Relaxed structures: Pd(001) on SrO-ended SrTiO3(001) (cubic perovskite structure)

The metal film is strained to fit the substrate, and the learned potential PET-MAD placed it. DFT then relaxed the substrate's upper half and the film's two nearest planes, with the rest of the film rigid.

The substrate's slab alone (45 O, 15 Sr and 15 Ti atoms), relaxed in r2SCAN+rVV10:
75
Lattice="3.8971 7.7941 0 -7.7941 3.8971 0 0 0 29.0965" pbc="T T F"
O -0.046 1.911 5.501
O -5.888 3.857 5.5
O -1.991 3.857 5.5
O 1.906 3.857 5.5
O -3.943 5.808 5.501
O -0.046 5.808 5.501
O -1.991 7.754 5.5
O 1.906 7.754 5.5
O -3.943 9.705 5.501
O -0.046 9.705 5.501
Ti -1.901 1.997 5.595
Ti -5.798 5.894 5.595
Ti -1.901 5.894 5.595
Ti 1.996 5.894 5.595
Ti -1.901 9.791 5.595
Sr -7.781 3.912 7.338
Sr -3.884 3.912 7.338
Sr 0.014 3.912 7.338
Sr -3.884 7.809 7.338
Sr 0.014 7.809 7.338
O -1.96 1.939 7.431
O -5.857 5.836 7.431
O -1.96 5.836 7.431
O 1.937 5.836 7.431
O -1.96 9.733 7.431
O -3.897 1.949 9.405
Ti -1.949 1.949 9.405
O 0 1.949 9.405
O -5.846 3.897 9.405
O -1.949 3.897 9.405
O 1.949 3.897 9.405
Ti -5.846 5.846 9.405
O -3.897 5.846 9.405
Ti -1.949 5.846 9.405
O 0 5.846 9.405
Ti 1.949 5.846 9.405
O -1.949 7.794 9.405
O 1.949 7.794 9.405
O -3.897 9.743 9.405
Ti -1.949 9.743 9.405
O -1.95 1.948 11.322
Sr -3.898 3.896 11.27
Sr -0.001 3.896 11.27
O -5.847 5.845 11.322
O -1.95 5.845 11.322
O 1.948 5.845 11.322
Sr -3.898 7.793 11.27
Sr -0.001 7.793 11.27
Sr 3.896 7.793 11.27
O -1.95 9.742 11.322
O -3.898 1.948 13.283
Ti -1.949 1.948 13.334
O -0.001 1.948 13.283
O -5.846 3.897 13.283
O -1.949 3.897 13.283
O 1.948 3.897 13.283
Ti -5.846 5.845 13.334
O -3.898 5.845 13.283
Ti -1.949 5.845 13.334
O -0.001 5.845 13.283
Ti 1.948 5.845 13.334
O -1.949 7.794 13.283
O 1.948 7.794 13.283
O -3.898 9.742 13.283
Ti -1.949 9.742 13.334
Sr -3.898 3.896 15.027
Sr -0.001 3.896 15.027
Sr -3.898 7.793 15.027
Sr -0.001 7.793 15.027
Sr 3.896 7.793 15.027
O -1.949 1.948 15.232
O -5.846 5.846 15.232
O -1.949 5.846 15.232
O 1.948 5.846 15.232
O -1.949 9.743 15.232

The strained film alone (40 Pd atoms), relaxed in r2SCAN+rVV10:
40
Lattice="3.8971 7.7941 0 -7.7941 3.8971 0 0 0 29.0965" pbc="T T F"
Pd -1.14 1.941 17.554
Pd -3.868 2.331 17.554
Pd 1.977 4.279 17.554
Pd -0.751 4.669 17.554
Pd -3.479 5.059 17.554
Pd -6.207 5.448 17.554
Pd 2.367 7.007 17.554
Pd -0.361 7.397 17.554
Pd -3.089 7.787 17.554
Pd -2.699 10.515 17.554
Pd 0.03 0.383 19.475
Pd 0.419 3.111 19.475
Pd -2.309 3.5 19.475
Pd -5.037 3.89 19.475
Pd 0.809 5.839 19.475
Pd -1.919 6.228 19.475
Pd -4.647 6.618 19.475
Pd 1.199 8.567 19.475
Pd -1.529 8.956 19.475
Pd -4.257 9.346 19.475
Pd -1.138 1.943 21.4
Pd -3.866 2.332 21.4
Pd 1.979 4.281 21.4
Pd -0.748 4.67 21.4
Pd -3.477 5.06 21.4
Pd -6.204 5.45 21.4
Pd 2.369 7.009 21.4
Pd -0.359 7.399 21.4
Pd -3.087 7.788 21.4
Pd -2.697 10.516 21.4
Pd 0.031 0.384 23.346
Pd 0.421 3.112 23.346
Pd -2.307 3.501 23.346
Pd -5.035 3.891 23.346
Pd 0.81 5.84 23.346
Pd -1.918 6.229 23.346
Pd -4.646 6.619 23.346
Pd 1.2 8.568 23.346
Pd -1.528 8.957 23.346
Pd -4.256 9.347 23.346
